Relaxed structures: Fm-3m Li2O(111) on R-3 ZnSnF6(01-12)

6 cells of Li2O(111) on 2 of ZnSnF6(01-12), with [1-21] along [01-1-1]; the film is strained by +3.3% and −1.9% in the plane and −0.1% along its normal. The learned potential PET-MAD placed the film on the substrate, for up to three pairs of terminations. DFT then relaxed up to 6 Å on each side of the interface, with the rest of the substrate held and the rest of the film rigid, and the same atoms of each slab alone.

The interface (60 F, 84 Li, 42 O, 10 Sn and 10 Zn atoms), relaxed in r2SCAN+rVV10:
206
Lattice="0 5.4848 0 -10.0001 0 0 0 0 50.4" pbc="T T F"
F -6.791 4.758 6.513
F -1.791 4.758 6.513
F -9.153 0.159 7.821
F -4.153 0.159 7.821
F -8.511 2.898 7.765
F -3.511 2.898 7.765
Sn -7.523 4.571 8.256
Sn -2.523 4.571 8.256
Zn -9.989 1.805 8.457
Zn -4.989 1.805 8.457
F -5.963 3.456 8.838
F -0.963 3.456 8.838
F -6.631 0.788 8.851
F -1.631 0.788 8.851
F -8.174 4.374 10.13
F -3.174 4.374 10.13
F -9.212 1.616 10.272
F -4.212 1.616 10.272
F -6.593 2.421 11.511
F -1.593 2.421 11.511
F -5.874 5.192 11.506
F -0.874 5.192 11.506
Sn -5 1.39 12.062
Sn 0 1.39 12.062
Zn -7.5 4.132 12.062
Zn -2.5 4.132 12.062
F -8.391 0.372 12.603
F -3.391 0.372 12.603
F -9.13 3.082 12.609
F -4.13 3.082 12.609
F -5.739 1.165 13.884
F -0.739 1.165 13.884
F -6.761 3.894 13.921
F -1.761 3.894 13.921
F -8.37 1.977 15.196
F -3.37 1.977 15.196
F -9.109 4.687 15.202
F -4.109 4.687 15.202
Zn -5 0.927 15.743
Zn 0 0.927 15.743
Sn -7.5 3.669 15.743
Sn -2.5 3.669 15.743
F -5.891 2.651 16.285
F -0.891 2.651 16.285
F -6.63 5.361 16.29
F -1.63 5.361 16.29
F -9.261 0.689 17.603
F -4.261 0.689 17.603
F -8.239 3.444 17.566
F -3.239 3.444 17.566
F -6.609 1.481 18.884
F -1.609 1.481 18.884
F -5.87 4.256 18.878
F -0.87 4.256 18.878
Sn -9.998 0.462 19.404
Sn -4.997 0.461 19.401
Zn -7.495 3.2 19.445
Zn -2.493 3.2 19.448
F -9.115 2.127 20.002
F -4.111 2.125 20.005
F -8.423 4.901 20
F -3.42 4.902 19.994
F -5.789 0.23 21.203
F -0.78 0.227 21.213
F -1.751 2.936 21.36
F -6.779 2.963 21.362
F -4.002 3.785 22.645
F -8.332 1.013 22.664
F -3.298 0.978 22.66
F -8.996 3.808 22.764
Zn -4.977 5.452 22.965
Zn 0 5.475 22.992
Sn -7.401 2.697 23.224
Sn -2.426 2.695 23.207
F -5.777 1.621 23.663
F -0.816 1.626 23.738
F -6.413 4.355 23.777
F -1.461 4.365 23.757
F -8.081 2.441 25.002
F -3.197 2.527 24.956
Li -7.293 2.058 26.79
Li -3.877 2.071 26.768
Li -0.569 2.02 26.869
Li -8.901 4.743 26.93
Li -5.594 4.767 26.916
Li -2.246 4.755 26.886
O -5.582 1.103 27.511
O -2.23 1.087 27.548
O -0.577 3.832 27.535
O -8.929 1.079 27.564
O -7.244 3.853 27.567
O -3.919 3.861 27.552
Li -7.249 0.219 28.186
Li -3.907 0.222 28.167
Li -0.584 0.183 28.193
Li -8.904 2.904 28.21
Li -5.581 2.908 28.171
Li -2.254 2.913 28.192
Li -8.919 1.067 29.522
Li -5.575 1.079 29.504
Li -2.245 1.073 29.512
Li -7.235 3.831 29.505
Li -3.922 3.835 29.496
Li -0.582 3.817 29.506
O -7.243 0.167 30.178
O -3.914 0.168 30.173
O -0.581 0.156 30.18
O -8.915 2.9 30.178
O -5.578 2.904 30.173
O -2.246 2.903 30.173
Li -7.244 1.992 30.824
Li -3.913 1.995 30.822
Li -0.582 1.988 30.828
Li -8.912 4.725 30.828
Li -5.578 4.734 30.827
Li -2.248 4.729 30.826
Li -7.246 0.141 32.141
Li -3.913 0.141 32.141
Li -0.58 0.141 32.141
Li -8.913 2.883 32.141
Li -5.58 2.883 32.141
Li -2.246 2.883 32.141
O -7.246 1.969 32.799
O -3.913 1.969 32.799
O -0.58 1.969 32.799
O -8.913 4.712 32.799
O -5.58 4.712 32.799
O -2.246 4.712 32.799
Li -8.913 1.055 33.457
Li -5.58 1.055 33.457
Li -2.246 1.055 33.457
Li -7.246 3.797 33.457
Li -3.913 3.797 33.457
Li -0.58 3.797 33.457
Li -7.246 1.969 34.773
Li -3.913 1.969 34.773
Li -0.58 1.969 34.773
Li -8.913 4.712 34.773
Li -5.58 4.712 34.773
Li -2.246 4.712 34.773
O -8.913 1.055 35.431
O -5.58 1.055 35.431
O -2.246 1.055 35.431
O -7.246 3.797 35.431
O -3.913 3.797 35.431
O -0.58 3.797 35.431
Li -7.246 0.141 36.089
Li -3.913 0.141 36.089
Li -0.58 0.141 36.089
Li -8.913 2.883 36.089
Li -5.58 2.883 36.089
Li -2.246 2.883 36.089
Li -8.913 1.055 37.404
Li -5.58 1.055 37.404
Li -2.246 1.055 37.404
Li -7.246 3.797 37.404
Li -3.913 3.797 37.404
Li -0.58 3.797 37.404
O -7.246 0.141 38.062
O -3.913 0.141 38.062
O -0.58 0.141 38.062
O -8.913 2.883 38.062
O -5.58 2.883 38.062
O -2.246 2.883 38.062
Li -7.246 1.969 38.72
Li -3.913 1.969 38.72
Li -0.58 1.969 38.72
Li -8.913 4.712 38.72
Li -5.58 4.712 38.72
Li -2.246 4.712 38.72
Li -7.245 0.122 40.021
Li -3.912 0.122 40.021
Li -0.578 0.122 40.021
Li -8.912 2.864 40.021
Li -5.578 2.864 40.021
Li -2.245 2.864 40.021
O -7.242 1.95 40.667
O -3.908 1.95 40.667
O -0.575 1.95 40.667
O -8.908 4.692 40.667
O -5.575 4.692 40.667
O -2.241 4.692 40.667
Li -8.912 1.029 41.321
Li -5.579 1.029 41.321
Li -2.246 1.029 41.321
Li -7.246 3.771 41.321
Li -3.913 3.771 41.321
Li -0.579 3.771 41.321
Li -7.243 1.927 42.626
Li -3.909 1.927 42.626
Li -0.576 1.927 42.626
Li -8.909 4.67 42.626
Li -5.576 4.67 42.626
Li -2.243 4.67 42.626
O -8.912 1.008 43.284
O -5.579 1.008 43.284
O -2.245 1.008 43.284
O -7.245 3.751 43.284
O -3.912 3.751 43.284
O -0.579 3.751 43.284
Li -7.245 0.077 43.907
Li -3.912 0.077 43.907
Li -0.579 0.077 43.907
Li -8.912 2.82 43.907
Li -5.579 2.82 43.907
Li -2.245 2.82 43.907

The strained slab of Fm-3m Li2O(111) alone (84 Li and 42 O atoms), relaxed in r2SCAN+rVV10:
126
Lattice="0 5.4848 0 -10.0001 0 0 0 0 30.24" pbc="T T F"
Li -7.246 2.025 6.645
Li -3.913 2.025 6.645
Li -0.579 2.025 6.645
Li -8.913 4.768 6.645
Li -5.579 4.768 6.645
Li -2.246 4.768 6.645
O -8.909 1.097 7.267
O -5.576 1.097 7.267
O -2.243 1.097 7.267
O -7.243 3.839 7.267
O -3.909 3.839 7.267
O -0.576 3.839 7.267
Li -7.245 0.178 7.925
Li -3.912 0.178 7.925
Li -0.578 0.178 7.925
Li -8.912 2.921 7.925
Li -5.578 2.921 7.925
Li -2.245 2.921 7.925
Li -8.912 1.074 9.229
Li -5.579 1.074 9.229
Li -2.245 1.074 9.229
Li -7.245 3.816 9.229
Li -3.912 3.816 9.229
Li -0.579 3.816 9.229
O -7.243 0.155 9.884
O -3.909 0.155 9.884
O -0.576 0.155 9.884
O -8.909 2.897 9.884
O -5.576 2.897 9.884
O -2.243 2.897 9.884
Li -7.245 1.982 10.53
Li -3.912 1.982 10.53
Li -0.578 1.982 10.53
Li -8.912 4.725 10.53
Li -5.578 4.725 10.53
Li -2.245 4.725 10.53
Li -7.245 0.137 11.83
Li -3.912 0.137 11.83
Li -0.578 0.137 11.83
Li -8.912 2.88 11.83
Li -5.578 2.88 11.83
Li -2.245 2.88 11.83
O -7.245 1.965 12.488
O -3.912 1.965 12.488
O -0.578 1.965 12.488
O -8.912 4.708 12.488
O -5.578 4.708 12.488
O -2.245 4.708 12.488
Li -8.912 1.051 13.145
Li -5.578 1.051 13.145
Li -2.245 1.051 13.145
Li -7.245 3.794 13.145
Li -3.912 3.794 13.145
Li -0.578 3.794 13.145
Li -7.245 1.965 14.461
Li -3.912 1.965 14.461
Li -0.578 1.965 14.461
Li -8.912 4.708 14.461
Li -5.578 4.708 14.461
Li -2.245 4.708 14.461
O -8.912 1.051 15.119
O -5.578 1.051 15.119
O -2.245 1.051 15.119
O -7.245 3.794 15.119
O -3.912 3.794 15.119
O -0.578 3.794 15.119
Li -7.245 0.137 15.777
Li -3.912 0.137 15.777
Li -0.578 0.137 15.777
Li -8.912 2.88 15.777
Li -5.578 2.88 15.777
Li -2.245 2.88 15.777
Li -8.912 1.051 17.093
Li -5.578 1.051 17.093
Li -2.245 1.051 17.093
Li -7.245 3.794 17.093
Li -3.912 3.794 17.093
Li -0.578 3.794 17.093
O -7.245 0.137 17.751
O -3.912 0.137 17.751
O -0.578 0.137 17.751
O -8.912 2.88 17.751
O -5.578 2.88 17.751
O -2.245 2.88 17.751
Li -7.245 1.965 18.409
Li -3.912 1.965 18.409
Li -0.578 1.965 18.409
Li -8.912 4.708 18.409
Li -5.578 4.708 18.409
Li -2.245 4.708 18.409
Li -7.244 0.118 19.709
Li -3.91 0.118 19.709
Li -0.577 0.118 19.709
Li -8.91 2.86 19.709
Li -5.577 2.86 19.709
Li -2.244 2.86 19.709
O -7.24 1.946 20.355
O -3.907 1.946 20.355
O -0.574 1.946 20.355
O -8.907 4.689 20.355
O -5.574 4.689 20.355
O -2.24 4.689 20.355
Li -8.911 1.025 21.01
Li -5.578 1.025 21.01
Li -2.244 1.025 21.01
Li -7.244 3.768 21.01
Li -3.911 3.768 21.01
Li -0.578 3.768 21.01
Li -7.241 1.923 22.315
Li -3.908 1.923 22.315
Li -0.575 1.923 22.315
Li -8.908 4.666 22.315
Li -5.575 4.666 22.315
Li -2.241 4.666 22.315
O -8.911 1.005 22.972
O -5.577 1.005 22.972
O -2.244 1.005 22.972
O -7.244 3.747 22.972
O -3.91 3.747 22.972
O -0.577 3.747 22.972
Li -7.244 0.074 23.596
Li -3.911 0.074 23.596
Li -0.577 0.074 23.596
Li -8.911 2.816 23.596
Li -5.577 2.816 23.596
Li -2.244 2.816 23.596
